Relaxed structures from a DFT study of C2H6 adsorbed on amorphous SiO2 with 4.1 OH per nm²

They can include metastable forms and reference structures, such as a clean host or a free molecule. Learned potentials proposed many of the starting structures, and made any amorphous part.

A slab (C2H18O60Si29), relaxed in r2SCAN+rVV10 with the first 34 atoms held:
109
Lattice="12.0481 0 0 -0.1842 12.0409 0 0 0 32" pbc="T T F"
H 6.495 8.504 5
H 1.397 2.37 5.221
H 5.891 4.253 5.189
H 11.44 11.547 5.236
O 0.269 11.591 5.618
O 0.771 2.226 5.933
O 8.161 3.645 6.092
H 10.633 4.226 6.212
Si 6.606 3.958 6.436
Si 6.571 8.685 6.449
Si 0.771 0.764 6.654
O 7.192 10.182 6.744
H 2.94 4.14 6.884
Si 9.444 3.98 7.027
O 5.941 2.668 7.147
O 7.549 7.546 7.092
O 5.076 8.57 7.086
O 2.237 0.405 7.21
O 6.488 5.182 7.481
O 9.145 0.083 7.704
O 11.695 0.874 7.784
O 9.067 5.368 7.81
O 3.884 10.753 7.875
O 9.703 2.679 7.951
Si 7.654 6.183 7.968
Si 7.948 10.878 8
Si 3.326 0.06 8.346
Si 10.2 1.178 8.301
Si 4.285 9.267 8.312
O 8.806 9.659 8.647
O 2.967 8.441 8.835
O 6.863 11.426 9.101
O 5.329 9.28 9.562
O 2.308 11.819 9.685
Si 3.014 4.291 8.328
O 3.002 5.886 8.462
O 4.471 1.165 8.66
Si 5.366 2.515 8.669
O 4.384 3.747 8.988
O 1.805 3.575 9.142
O 7.322 6.418 9.536
Si 2.848 7.02 9.57
O 6.529 2.623 9.809
O 10.353 1.097 9.902
Si 9.195 9.471 10.216
O 1.403 6.795 10.276
O 10.68 9.994 10.505
O 11.729 3.282 10.55
O 4.134 7.025 10.573
Si 1.298 3.306 10.658
O 8.999 7.959 10.715
Si 7.105 11.491 10.705
O 9.042 3.18 10.779
Si 10.453 2.366 10.915
Si 4.96 8.398 10.909
O 7.965 0.861 11.035
Si 7.608 2.434 11.011
Si 7.655 7.079 10.967
Si 2.009 0.277 11.142
O 8.176 10.36 11.104
O 1.941 1.911 11.216
O 0.335 11.774 11.378
O 6.405 7.993 11.491
O 1.709 4.573 11.619
Si 1.185 6.117 11.738
O 5.861 11.323 11.724
O 3.965 9.253 11.847
Si 11.423 10.568 11.819
O 7.944 6.046 12.169
O 2.765 11.619 12.268
O 10.731 1.831 12.405
O 11.725 6.121 12.351
O 0.219 9.305 12.374
O 7.125 2.758 12.52
O 1.97 7.168 12.712
O 10.362 11.222 12.884
Si 3.369 10.271 12.955
H 3.493 2.985 13.372
Si 1.173 8.444 13.369
Si 5.95 11.275 13.376
Si 10.302 0.702 13.472
H 8.007 10.398 13.463
Si 8.248 6.446 13.729
O 8.746 0.946 13.812
Si 11.207 6.582 13.843
O 9.716 7.167 13.757
O 6.224 0.726 13.95
Si 7.377 1.853 13.875
O 2.281 9.493 13.881
O 7.134 10.261 13.851
O 4.572 10.672 13.937
H 1.065 3.209 14.04
H 7.033 8.32 14.136
C 3.156 2.761 14.385
O 7.124 7.386 14.374
O 0.161 7.737 14.427
H 3.009 1.682 14.454
H 2.025 4.593 14.619
O 8.361 5.09 14.622
C 1.871 3.513 14.715
O 11.26 0.951 14.753
O 11.121 5.296 14.839
H 11.866 4.688 14.909
H 9.269 4.909 14.919
H 3.961 3.029 15.071
H 7.537 3.697 15.072
O 7.288 2.758 15.184
H 11.153 0.404 15.533
H 1.547 3.306 15.739

A slab (C2H18O60Si29), relaxed in r2SCAN+rVV10 with the first 34 atoms held:
109
Lattice="12.0481 0 0 -0.1842 12.0409 0 0 0 32" pbc="T T F"
H 6.495 8.504 5
H 1.397 2.37 5.221
H 5.891 4.253 5.189
H 11.44 11.547 5.236
O 0.269 11.591 5.618
O 0.771 2.226 5.933
O 8.161 3.645 6.092
H 10.633 4.226 6.212
Si 6.606 3.958 6.436
Si 6.571 8.685 6.449
Si 0.771 0.764 6.654
O 7.192 10.182 6.744
H 2.94 4.14 6.884
Si 9.444 3.98 7.027
O 5.941 2.668 7.147
O 7.549 7.546 7.092
O 5.076 8.57 7.086
O 2.237 0.405 7.21
O 6.488 5.182 7.481
O 9.145 0.083 7.704
O 11.695 0.874 7.784
O 9.067 5.368 7.81
O 3.884 10.753 7.875
O 9.703 2.679 7.951
Si 7.654 6.183 7.968
Si 7.948 10.878 8
Si 3.326 0.06 8.346
Si 10.2 1.178 8.301
Si 4.285 9.267 8.312
O 8.806 9.659 8.647
O 2.967 8.441 8.835
O 6.863 11.426 9.101
O 5.329 9.28 9.562
O 2.308 11.819 9.685
Si 3.012 4.291 8.329
O 3.005 5.887 8.462
O 4.472 1.164 8.66
Si 5.366 2.515 8.668
O 4.382 3.745 8.989
O 1.802 3.582 9.148
O 7.321 6.418 9.536
Si 2.849 7.02 9.571
O 6.532 2.623 9.805
O 10.35 1.092 9.903
Si 9.198 9.471 10.214
O 1.405 6.792 10.277
O 10.686 9.989 10.497
O 11.729 3.27 10.562
O 4.135 7.026 10.574
Si 1.298 3.306 10.664
O 9 7.959 10.714
Si 7.106 11.489 10.705
O 9.044 3.175 10.785
Si 10.452 2.353 10.923
Si 4.96 8.399 10.91
O 7.959 0.861 11.044
Si 7.606 2.435 11.01
Si 7.654 7.082 10.965
Si 2.012 0.278 11.143
O 8.181 10.362 11.102
O 1.948 1.912 11.218
O 0.337 11.776 11.373
O 6.406 7.996 11.49
O 1.702 4.572 11.629
Si 1.181 6.119 11.741
O 5.862 11.316 11.725
O 3.965 9.253 11.847
Si 11.428 10.567 11.81
O 7.939 6.049 12.169
O 11.719 6.13 12.348
O 2.767 11.619 12.268
O 10.724 1.812 12.413
O 0.227 9.306 12.364
O 7.116 2.768 12.516
O 1.967 7.167 12.716
O 10.364 11.219 12.869
Si 3.37 10.272 12.957
Si 1.173 8.448 13.369
Si 5.95 11.278 13.377
Si 10.289 0.678 13.482
H 3.419 2.845 13.454
H 8.017 10.414 13.502
Si 8.24 6.458 13.727
O 8.741 0.969 13.824
Si 11.2 6.596 13.838
O 9.708 7.175 13.754
O 6.217 0.733 13.942
Si 7.365 1.864 13.871
O 2.283 9.494 13.883
O 7.134 10.269 13.862
O 4.573 10.672 13.938
H 0.977 3.148 14.026
H 7.031 8.336 14.14
O 7.115 7.397 14.368
O 0.156 7.745 14.424
H 2.854 1.559 14.519
C 3.039 2.633 14.454
H 1.958 4.499 14.643
O 8.351 5.104 14.626
C 1.766 3.424 14.734
O 11.213 0.768 14.806
O 11.119 5.306 14.836
H 11.891 4.737 14.928
H 9.258 4.928 14.928
H 7.519 3.713 15.063
O 7.281 2.771 15.18
H 3.824 2.879 15.17
H 10.896 1.283 15.549
H 1.399 3.229 15.745

A slab (C2H18O60Si29), relaxed in r2SCAN+rVV10 with the first 34 atoms held:
109
Lattice="12.0481 0 0 -0.1842 12.0409 0 0 0 32" pbc="T T F"
H 6.495 8.504 5
H 1.397 2.37 5.221
H 5.891 4.253 5.189
H 11.44 11.547 5.236
O 0.269 11.591 5.618
O 0.771 2.226 5.933
O 8.161 3.645 6.092
H 10.633 4.226 6.212
Si 6.606 3.958 6.436
Si 6.571 8.685 6.449
Si 0.771 0.764 6.654
O 7.192 10.182 6.744
H 2.94 4.14 6.884
Si 9.444 3.98 7.027
O 5.941 2.668 7.147
O 7.549 7.546 7.092
O 5.076 8.57 7.086
O 2.237 0.405 7.21
O 6.488 5.182 7.481
O 9.145 0.083 7.704
O 11.695 0.874 7.784
O 9.067 5.368 7.81
O 3.884 10.753 7.875
O 9.703 2.679 7.951
Si 7.654 6.183 7.968
Si 7.948 10.878 8
Si 3.326 0.06 8.346
Si 10.2 1.178 8.301
Si 4.285 9.267 8.312
O 8.806 9.659 8.647
O 2.967 8.441 8.835
O 6.863 11.426 9.101
O 5.329 9.28 9.562
O 2.308 11.819 9.685
Si 3.012 4.292 8.33
O 3.004 5.888 8.462
O 4.472 1.164 8.66
Si 5.366 2.515 8.669
O 4.382 3.745 8.989
O 1.803 3.583 9.15
O 7.321 6.418 9.536
Si 2.85 7.02 9.572
O 6.532 2.624 9.806
O 10.351 1.093 9.903
Si 9.198 9.471 10.214
O 1.406 6.791 10.28
O 10.687 9.989 10.495
O 11.731 3.27 10.565
O 4.136 7.026 10.573
Si 1.299 3.306 10.667
O 9.001 7.958 10.714
Si 7.107 11.489 10.705
O 9.046 3.175 10.786
Si 10.453 2.353 10.924
Si 4.961 8.399 10.91
O 7.96 0.861 11.042
Si 7.608 2.435 11.01
Si 7.655 7.082 10.965
Si 2.013 0.277 11.143
O 8.182 10.362 11.102
O 1.951 1.912 11.219
O 0.338 11.777 11.374
O 6.407 7.997 11.489
O 1.703 4.571 11.634
Si 1.183 6.118 11.744
O 5.864 11.318 11.726
O 3.966 9.252 11.849
Si 11.43 10.566 11.808
O 7.939 6.049 12.169
O 2.769 11.618 12.266
O 10.725 1.81 12.414
O 11.72 6.129 12.352
O 0.231 9.305 12.36
O 7.118 2.766 12.517
O 1.968 7.166 12.72
O 10.366 11.215 12.868
Si 3.371 10.272 12.957
Si 1.175 8.449 13.37
Si 5.951 11.278 13.378
Si 10.29 0.674 13.481
H 8.018 10.415 13.505
H 3.233 2.437 13.629
Si 8.238 6.461 13.727
O 8.742 0.964 13.822
Si 11.197 6.601 13.839
O 9.706 7.181 13.75
O 6.219 0.733 13.944
Si 7.369 1.863 13.871
O 2.283 9.495 13.883
O 7.135 10.269 13.863
O 4.574 10.673 13.939
H 0.83 3.117 14.008
H 7.031 8.34 14.138
O 7.113 7.401 14.366
O 0.154 7.75 14.424
C 2.756 2.325 14.603
H 1.954 4.337 14.649
O 8.35 5.109 14.627
H 2.404 1.296 14.688
O 11.214 0.761 14.806
C 1.601 3.307 14.761
O 11.112 5.316 14.842
H 11.876 4.736 14.931
H 9.257 4.936 14.93
H 7.525 3.712 15.063
O 7.293 2.769 15.181
H 3.519 2.483 15.366
H 10.905 1.292 15.542
H 1.144 3.208 15.751

A slab (C2H18O60Si29), relaxed in r2SCAN+rVV10 with the first 34 atoms held:
109
Lattice="12.0481 0 0 -0.1842 12.0409 0 0 0 32" pbc="T T F"
H 6.495 8.504 5
H 1.397 2.37 5.221
H 5.891 4.253 5.189
H 11.44 11.547 5.236
O 0.269 11.591 5.618
O 0.771 2.226 5.933
O 8.161 3.645 6.092
H 10.633 4.226 6.212
Si 6.606 3.958 6.436
Si 6.571 8.685 6.449
Si 0.771 0.764 6.654
O 7.192 10.182 6.744
H 2.94 4.14 6.884
Si 9.444 3.98 7.027
O 5.941 2.668 7.147
O 7.549 7.546 7.092
O 5.076 8.57 7.086
O 2.237 0.405 7.21
O 6.488 5.182 7.481
O 9.145 0.083 7.704
O 11.695 0.874 7.784
O 9.067 5.368 7.81
O 3.884 10.753 7.875
O 9.703 2.679 7.951
Si 7.654 6.183 7.968
Si 7.948 10.878 8
Si 3.326 0.06 8.346
Si 10.2 1.178 8.301
Si 4.285 9.267 8.312
O 8.806 9.659 8.647
O 2.967 8.441 8.835
O 6.863 11.426 9.101
O 5.329 9.28 9.562
O 2.308 11.819 9.685
Si 3.012 4.291 8.329
O 3.004 5.887 8.462
O 4.472 1.164 8.66
Si 5.366 2.515 8.668
O 4.382 3.745 8.989
O 1.802 3.58 9.146
O 7.321 6.418 9.536
Si 2.849 7.02 9.57
O 6.532 2.623 9.805
O 10.349 1.093 9.903
Si 9.197 9.472 10.214
O 1.404 6.793 10.276
O 10.685 9.99 10.498
O 11.729 3.271 10.562
O 4.135 7.026 10.573
Si 1.298 3.305 10.663
O 9 7.959 10.715
Si 7.106 11.489 10.705
O 9.044 3.175 10.786
Si 10.452 2.354 10.924
Si 4.96 8.399 10.91
O 7.958 0.861 11.044
Si 7.606 2.435 11.011
Si 7.654 7.082 10.965
Si 2.012 0.277 11.143
O 8.181 10.362 11.103
O 1.948 1.912 11.218
O 0.338 11.776 11.374
O 6.406 7.996 11.49
O 1.703 4.573 11.626
Si 1.182 6.119 11.739
O 5.862 11.316 11.724
O 3.964 9.253 11.847
Si 11.427 10.568 11.811
O 7.939 6.048 12.168
O 11.72 6.128 12.348
O 2.768 11.62 12.268
O 10.725 1.813 12.413
O 0.225 9.306 12.366
O 7.114 2.768 12.516
O 1.967 7.167 12.715
O 10.364 11.221 12.87
Si 3.37 10.271 12.957
H 3.432 2.866 13.422
Si 1.173 8.448 13.369
Si 5.95 11.277 13.376
Si 10.288 0.681 13.483
H 8.016 10.411 13.497
Si 8.241 6.455 13.727
O 8.74 0.971 13.825
Si 11.201 6.593 13.838
O 9.71 7.172 13.754
O 6.216 0.732 13.941
Si 7.363 1.865 13.871
O 2.283 9.493 13.882
O 7.134 10.268 13.861
O 4.573 10.671 13.938
H 1 3.157 14.041
H 7.031 8.332 14.14
C 3.074 2.665 14.433
O 7.116 7.394 14.369
O 0.157 7.742 14.424
H 2.901 1.591 14.518
H 1.981 4.525 14.619
O 8.353 5.1 14.624
C 1.8 3.45 14.728
O 11.211 0.778 14.808
O 11.122 5.302 14.835
H 11.894 4.734 14.925
H 9.26 4.925 14.925
H 3.872 2.929 15.128
H 7.517 3.711 15.065
O 7.277 2.771 15.181
H 10.868 1.251 15.568
H 1.456 3.266 15.75
